Relaxed structures: Al0.75Ga0.25P/In0.0625Al0.9375P on Al0.75Ga0.25P(001)

Each layer is strained to the substrate's lattice, and an alloy is one quasirandom cell.

Bulk In0.0625Al0.9375P, strained in its (001) plane (In0.0625Al0.9375P), relaxed in r2SCAN+rVV10:
{"group": "P-4m2", "cell": {"a": 7.716, "c": 11.041}, "sites": [["Al", "1a", 0, 0, 0], ["Al", "1c", 0.5, 0.5, 0.5], ["Al", "1d", 0, 0, 0.5], ["Al", "2g", 0, 0.5, 0.0003], ["Al", "2g", 0, 0.5, 0.5002], ["Al", "8l", 0.2478, 0.2483, 0.7478], ["In", "1b", 0.5, 0.5, 0], ["P", "4j", 0, 0.2486, 0.3771], ["P", "4j", 0, 0.2501, 0.875], ["P", "4k", 0.2374, 0.5, 0.1329], ["P", "4k", 0.2499, 0.5, 0.6249]]}

A superlattice of the two layers (41 Al, 5 Ga, 2 In and 48 P atoms), relaxed in r2SCAN:
96
Lattice="7.716 0 0 0 7.716 0 0 0 32.9325" pbc="T T T"
Al 0 0 0.664
Al 3.858 0 0.674
Al 0 3.858 0.672
Ga 3.858 3.858 0.711
P 1.927 0 2.036
P 5.788 0 2.035
P 1.919 3.859 2.054
P 5.796 3.858 2.053
Al 1.927 1.926 3.407
Al 5.789 1.926 3.406
Al 1.927 5.79 3.409
Al 5.789 5.79 3.407
P 0 1.928 4.77
P 3.858 1.928 4.765
P 3.859 5.788 4.767
P 7.714 5.788 4.772
Al 0.001 0.002 6.131
Ga 3.86 0.002 6.132
Al 0.001 3.856 6.131
Ga 3.86 3.856 6.132
P 1.929 0 7.493
P 1.928 3.858 7.496
P 5.789 3.859 7.496
P 5.789 7.714 7.493
Al 1.928 1.928 8.853
Ga 5.786 1.926 8.855
Al 1.929 5.789 8.855
Al 5.786 5.788 8.858
P 0.001 1.926 10.224
P 3.857 1.918 10.211
P 0 5.79 10.224
P 3.857 5.798 10.212
Ga 3.86 3.857 11.549
Al 3.86 0 11.592
Al 7.715 0 11.596
Al 7.715 3.857 11.584
P 1.95 3.857 12.924
P 5.767 3.858 12.927
P 1.933 0.002 12.963
P 5.784 0 12.965
Al 1.952 1.947 14.308
Al 5.764 1.947 14.309
Al 1.952 5.769 14.306
Al 5.764 5.769 14.308
P 0 2.031 15.617
P 0 5.685 15.616
P 3.858 1.93 15.716
P 3.857 5.786 15.715
In 0 0 17.079
Al 3.858 0 17.091
Al 0 3.858 17.084
Al 3.858 3.858 17.091
P 1.927 3.858 18.466
P 5.789 3.858 18.465
P 2.024 0 18.551
P 5.692 0 18.55
Al 1.942 1.946 19.866
Al 5.774 1.946 19.866
Al 1.942 5.77 19.867
Al 5.774 5.77 19.866
P 0 1.93 21.221
P 3.858 1.939 21.242
P 0 5.786 21.222
P 3.858 5.777 21.242
Al 0 0 22.597
Al 3.858 0 22.599
Al 0 3.858 22.595
Al 3.858 3.858 22.597
P 1.929 0 23.972
P 5.786 0 23.972
P 1.939 3.858 23.952
P 5.776 3.858 23.952
Al 1.945 1.941 25.327
Al 5.77 1.941 25.327
Al 1.945 5.775 25.327
Al 5.77 5.775 25.327
P 0 2.023 26.643
P 0 5.693 26.643
P 3.858 1.927 26.728
P 3.858 5.789 26.728
In 0 0 28.115
Al 3.858 0 28.11
Al 0 3.858 28.101
Al 3.858 3.858 28.102
P 1.929 3.858 29.477
P 5.786 3.858 29.478
P 2.031 0 29.578
P 5.684 0 29.578
Al 1.946 1.952 30.885
Al 5.77 1.952 30.885
Al 1.946 5.764 30.885
Al 5.77 5.764 30.885
P 0 1.933 32.23
P 0 5.783 32.23
P 3.858 1.95 32.267
P 3.858 5.766 32.266
